Relaxed structures: amorphous Fe70B20P10

A learned potential made each cell by melting and quenching, and DFT then relaxed it at 0 K.

A cell of the glass, with its volume free (20 B, 70 Fe and 10 P atoms), relaxed in r2SCAN:
100
Lattice="10.1543 0 0 0 10.1543 0 0 0 10.1543" pbc="T T T"
B 0.362 4.027 0.017
Fe 7.895 7.677 0.07
Fe 0.03 1.213 0.357
Fe 5.108 7.934 0.443
P 6.4 1.526 0.526
Fe 3.039 6.33 0.512
B 1.115 9.541 0.512
Fe 4.488 2.696 0.653
Fe 6.844 3.849 0.751
B 6.086 5.966 0.762
B 4.66 4.765 1.041
Fe 6.784 9.518 1.236
B 9.465 7 1.32
Fe 9.371 9.358 1.273
Fe 1.61 2.806 1.379
Fe 0.885 5.473 1.418
Fe 4.245 10.144 1.424
Fe 8.267 1.541 1.813
Fe 9.519 3.61 1.808
B 6.54 7.348 1.871
Fe 7.852 5.751 1.988
Fe 1.784 0.289 2.165
Fe 1.026 7.877 2.228
B 0.171 1.652 2.404
P 3.497 1.946 2.461
Fe 3.094 4.351 2.501
B 2.446 6.331 2.461
Fe 4.729 6.326 2.479
Fe 5.867 1.443 2.763
Fe 5.444 3.895 2.785
Fe 3.412 8.25 2.793
B 9.756 6.338 2.901
Fe 8.319 8 2.885
P 7.631 3.774 3.005
Fe 5.726 8.789 3.316
P 7.643 0.043 3.475
Fe 0.99 4.83 3.714
Fe 9.882 0.093 3.794
Fe 1.674 2.366 3.834
Fe 9.272 2.591 4.036
Fe 6.722 6.589 4.043
Fe 3.699 0.303 4.124
P 1.69 9.133 4.059
Fe 2.836 6.273 4.404
B 4.622 7.259 4.426
Fe 4.224 2.725 4.519
Fe 8.87 5.348 4.536
Fe 0.077 7.555 4.479
Fe 4.951 5.133 4.796
Fe 6.05 0.618 5.015
Fe 6.722 3.216 4.95
Fe 7.968 8.743 5.328
P 0.715 1.214 5.643
Fe 8.422 1.106 5.712
B 2.572 2.039 5.689
Fe 0.336 3.55 5.845
Fe 2.745 4.27 5.752
Fe 2.889 8.238 5.752
Fe 5.828 7.876 5.978
Fe 1.129 6.178 6.131
B 9.09 6.984 6.124
P 4.449 9.787 6.243
Fe 0.091 9.077 6.367
Fe 7.238 5.872 6.471
B 6.622 2.006 6.621
B 9.38 5.265 6.577
Fe 4.483 1.816 6.686
Fe 8.247 3.487 6.844
Fe 4.228 6.273 6.772
Fe 5.522 4.018 6.887
Fe 2.414 0.146 7.437
Fe 6.528 10.143 7.351
B 8.668 10.083 7.419
Fe 2.138 2.55 7.608
B 7.954 1.549 7.737
Fe 7.986 8.188 7.709
Fe 10.07 1.522 7.781
P 1.688 8.156 7.783
Fe 0.426 4.309 8.049
Fe 4.485 8.45 8.046
Fe 9.865 6.738 8.088
Fe 2.393 6.135 8.267
P 4.059 2.785 8.633
P 7.176 4.601 8.619
Fe 6.278 6.71 8.565
Fe 6.31 2.453 8.669
Fe 0.056 9.443 8.834
B 4.216 6.702 8.985
B 6.404 8.864 9.132
Fe 4.94 4.81 9.249
Fe 4.938 0.31 9.262
B 0.891 2.634 9.306
Fe 7.961 0.274 9.418
Fe 8.738 2.907 9.39
B 0.977 5.575 9.561
Fe 2.363 1.093 9.708
Fe 2.52 4.079 9.76
Fe 2.831 8.797 9.87
Fe 8.941 5.471 9.958
Fe 0.687 7.529 10.056

A cell of the glass, with its volume free (20 B, 70 Fe and 10 P atoms), relaxed in r2SCAN:
100
Lattice="10.1445 0 0 0 10.1445 0 0 0 10.1445" pbc="T T T"
Fe 3.531 4.089 0.079
Fe 8.386 4.852 0.05
Fe 7.752 1.346 0.188
Fe 1.416 7.807 0.382
Fe 3.406 9.194 0.356
Fe 5.867 5.818 0.492
Fe 3.556 6.512 0.489
Fe 6.215 3.359 0.595
Fe 0.748 3.831 0.592
P 7.297 9.27 0.728
Fe 9.502 8.865 0.927
P 0.073 6.101 0.992
P 4.543 1.112 1.062
Fe 0.003 1.262 1.104
Fe 2.382 1.548 1.131
Fe 7.938 6.963 1.392
Fe 5.384 8.069 1.44
B 1.505 9.627 1.577
B 7.202 4.874 1.84
Fe 8.594 2.954 1.966
P 2.837 3.477 2.112
B 6.826 1.972 2.247
Fe 1.969 5.602 2.292
Fe 8.262 0.316 2.419
Fe 4.692 4.664 2.404
Fe 5.93 0.058 2.453
B 4.378 6.656 2.497
Fe 2.762 7.892 2.509
Fe 9.12 5.135 2.694
B 0.063 9.777 2.681
B 1.378 0.802 2.797
Fe 3.466 10.122 2.813
Fe 0.019 7.502 2.947
Fe 4.863 2.293 2.962
Fe 0.846 3.048 2.974
P 7.14 8.447 3.178
Fe 6.32 6.227 3.263
Fe 6.906 3.783 3.631
B 9.168 3.44 4.023
Fe 9.885 1.342 4.088
B 1.693 7.018 4.112
Fe 4.799 8.391 4.109
Fe 1.516 9.215 4.138
B 4.991 0.53 4.256
Fe 3.019 3.859 4.306
Fe 7.139 1.536 4.351
Fe 0.769 5.095 4.391
Fe 3.616 6.157 4.393
Fe 9.048 9.245 4.428
Fe 2.44 1.504 4.491
B 5.11 4.405 4.501
Fe 8.354 5.27 4.955
Fe 7.655 7.471 5.052
Fe 4.841 2.245 5.462
Fe 0.061 7.122 5.568
Fe 5.738 6.261 5.689
Fe 6.387 9.735 5.698
Fe 3.659 9.962 5.706
Fe 0.906 2.992 5.824
Fe 2.58 7.857 5.862
P 8.664 0.734 6.028
Fe 8.718 3.119 6.043
B 2.933 2.926 6.122
Fe 6.447 4.036 6.279
B 9.927 4.935 6.303
Fe 0.78 10.006 6.273
Fe 4.119 4.538 6.384
Fe 1.867 5.51 6.655
B 3.81 6.506 6.751
Fe 6.793 1.773 6.898
Fe 8.827 8.657 6.918
P 6.821 7.728 7.087
Fe 2.48 1.272 7.254
Fe 8.056 5.629 7.441
B 2.532 9.275 7.431
P 4.918 0.704 7.526
Fe 4.781 8.587 7.456
B 0.099 6.043 7.602
Fe 0.927 7.927 7.78
Fe 2.478 3.581 8.039
Fe 9.575 1.379 8.113
Fe 10.1 3.947 8.206
Fe 5.369 6.16 8.176
Fe 7.382 10.082 8.238
B 3.459 5.346 8.29
Fe 5.115 3.655 8.442
Fe 3.066 7.457 8.48
Fe 7.713 3.12 8.552
P 9.635 9.248 8.906
B 6.13 1.765 8.966
B 6.722 4.835 8.966
Fe 3.833 1.683 9.241
Fe 9.32 6.896 9.212
Fe 1.55 10.009 9.183
P 1.347 2.118 9.273
Fe 1.537 5.682 9.266
Fe 7.009 7.677 9.306
B 4.867 7.83 9.551
Fe 5.562 9.937 9.733
B 9.252 2.777 9.943

A cell of the glass, with its volume free (20 B, 70 Fe and 10 P atoms), relaxed in r2SCAN:
100
Lattice="10.1567 0 0 0 10.1567 0 0 0 10.1567" pbc="T T T"
P 6.813 6.133 0.123
B 4.999 0.646 0.22
Fe 1.353 3.313 0.158
Fe 3.106 5.474 0.244
Fe 0.699 5.679 0.416
Fe 7.548 8.255 0.374
Fe 0.108 7.926 0.84
Fe 3.326 1.592 1.041
Fe 4.958 8.917 1.115
Fe 0.866 0.121 1.363
Fe 6.648 4.268 1.388
Fe 8.428 0.214 1.507
B 9.74 1.977 1.482
Fe 4.772 6.363 1.602
Fe 2.393 7.742 1.638
Fe 4.027 3.848 1.729
Fe 8.612 5.976 1.724
P 1.78 4.53 2.066
Fe 5.544 1.091 2.252
Fe 9.76 3.877 2.319
P 6.798 9.008 2.333
Fe 7.793 2.36 2.41
Fe 1.584 2.292 2.517
B 5.793 3.096 2.825
Fe 3.305 10.12 2.754
Fe 6.696 6.816 2.922
Fe 0.531 6.311 2.95
Fe 8.9 8.232 2.989
Fe 3.15 5.724 3.323
Fe 9.821 0.964 3.519
Fe 1.064 8.857 3.543
Fe 7.536 4.407 3.743
P 3.289 7.968 3.662
Fe 3.81 2.589 3.761
Fe 7.456 0.236 3.907
Fe 5.242 4.731 3.933
Fe 5.293 9.023 3.949
B 8.503 6.329 4.065
B 4.703 0.763 4.295
P 2.005 0.977 4.342
P 8.514 2.488 4.646
Fe 9.674 4.533 4.623
Fe 6.212 2.228 4.67
B 9.156 9.296 4.742
P 1.522 5.369 4.83
B 6.853 6.051 4.821
Fe 4.833 6.84 4.872
Fe 10.126 7.315 5.204
Fe 7.349 8.111 5.213
Fe 1.683 3.011 5.255
Fe 3.234 9.441 5.474
Fe 0.578 10.056 5.643
Fe 3.423 4.673 5.883
Fe 2.485 7.081 5.869
Fe 5.733 0.191 6.006
Fe 8.131 0.661 6.087
Fe 3.864 1.863 6.166
P 5.412 3.563 6.193
Fe 7.688 3.595 6.464
Fe 8.393 5.95 6.472
Fe 5.964 5.698 6.651
Fe 9.942 2.736 6.759
Fe 0.495 5.003 6.803
Fe 5.147 8.173 6.812
B 1.336 8.589 6.765
Fe 9.137 8.611 6.937
B 4.048 6.36 7.079
B 7.028 9.193 7.051
Fe 2.137 0.557 7.346
B 4.106 9.986 7.329
P 9.871 0.693 7.518
Fe 6.249 1.975 7.731
Fe 2.07 3.153 7.847
B 8.977 4.325 8.01
Fe 3.041 8.14 8.008
Fe 0.544 7.098 8.097
Fe 7.205 7.436 8.124
Fe 4.383 4.15 8.167
Fe 2.398 5.623 8.23
B 8.281 2.632 8.351
Fe 8.021 10.056 8.629
Fe 4.067 1.446 8.654
Fe 6.898 4.393 8.705
B 0.406 4.564 8.817
Fe 5.582 9.499 8.825
Fe 0.778 9.339 8.886
Fe 4.98 6.577 8.971
B 9.097 8.17 9.069
Fe 8.871 6.104 9.238
P 1.853 1.293 9.487
Fe 9.753 1.419 9.63
B 3.359 3.296 9.761
B 1.88 7.455 9.762
Fe 7.341 1.77 10.084
Fe 5.328 2.746 10.128
Fe 9.011 3.712 10.15
B 5.135 4.821 10.124
B 3.643 7.558 10.126
Fe 2.997 9.55 10.08
B 9.324 9.541 10.153

A cell of the glass, with its volume free (20 B, 70 Fe and 10 P atoms), relaxed in r2SCAN:
100
Lattice="10.1434 0 0 0 10.1434 0 0 0 10.1434" pbc="T T T"
Fe 4.781 2.362 0.232
Fe 2.425 0.664 0.515
Fe 0.258 8.051 0.478
P 8.402 9.03 0.479
B 9.389 2.142 0.55
Fe 7.256 2.768 0.55
Fe 2.233 6.783 0.595
P 2.625 2.855 0.688
Fe 4.183 5.484 0.726
Fe 6.48 0.268 0.922
Fe 4.56 8.014 0.886
Fe 0.137 0.2 1.167
Fe 8.571 6.609 1.196
Fe 9.468 4.028 1.34
B 2.182 8.906 1.334
B 0.425 6.205 1.495
Fe 1.633 4.501 1.731
Fe 6.739 8.223 1.831
Fe 4.303 10.042 1.938
P 5.344 4.084 1.961
Fe 0.92 2.244 2.235
Fe 8.404 1.571 2.309
Fe 5.769 2.029 2.503
Fe 7.496 4.348 2.799
B 1.711 6.182 2.794
Fe 5.602 6.229 2.777
Fe 3.394 2.621 2.862
Fe 3.142 7.708 2.873
Fe 0.737 8.034 2.855
B 5.11 8.318 3.045
Fe 8.693 9.166 3.043
Fe 2.137 0.106 3.131
B 10.076 0.663 3.239
Fe 9.885 5.568 3.291
P 7.873 6.639 3.278
Fe 3.419 5.067 3.386
Fe 6.504 0.024 3.535
B 4.273 0.963 3.606
Fe 9.491 3.261 3.978
P 7.254 2.462 4.088
B 0.83 1.601 4.435
Fe 5.518 4.102 4.351
Fe 6.532 7.881 4.519
Fe 1.633 3.606 4.582
Fe 4.34 9.412 4.595
B 3.644 3.23 4.929
Fe 1.625 6.39 4.931
Fe 4.277 6.978 4.895
P 2.31 8.559 4.919
Fe 0.351 9.643 4.893
Fe 9.315 7.429 4.984
Fe 8.745 1.101 5.063
B 8.037 9.252 5.112
Fe 2.836 1.302 5.227
Fe 5.351 1.72 5.151
B 0.036 5.055 5.221
Fe 8.091 5.254 5.262
B 6.289 9.646 5.594
Fe 3.425 4.998 5.962
Fe 5.93 5.771 6.128
Fe 7.348 3.143 6.206
B 4.795 0.201 6.396
B 1.367 4.815 6.373
Fe 9.907 3.403 6.494
Fe 0.862 1.151 6.629
P 5.059 3.507 6.583
Fe 7.539 7.642 6.661
Fe 0.861 8.249 6.838
Fe 5.211 8.399 6.885
Fe 2.932 9.543 6.944
B 4.216 6.564 7.014
Fe 8.913 9.549 7.02
Fe 2.465 3.143 7.208
Fe 9.865 6.029 7.152
Fe 6.691 0.542 7.326
P 8.748 1.692 7.382
Fe 4.509 1.697 7.785
Fe 2.202 6.224 7.793
Fe 7.546 5.342 7.852
B 6.003 6.811 7.968
B 0.861 4.32 8.08
Fe 4.743 4.9 8.344
P 2.445 0.998 8.411
Fe 6.54 3.041 8.407
B 0.772 7.422 8.738
Fe 8.814 7.66 8.74
Fe 9.02 3.547 8.76
Fe 0.355 9.892 8.846
Fe 4.173 7.307 8.863
Fe 6.586 8.783 8.999
B 6.152 1.184 9.242
Fe 2.368 8.714 9.236
Fe 4.493 9.979 9.294
Fe 8.325 0.924 9.438
Fe 0.854 2.383 9.383
Fe 2.537 4.529 9.389
Fe 0.168 5.555 9.637
B 5.838 4.344 10.024
Fe 6.317 6.504 9.985
P 7.834 4.902 10.105
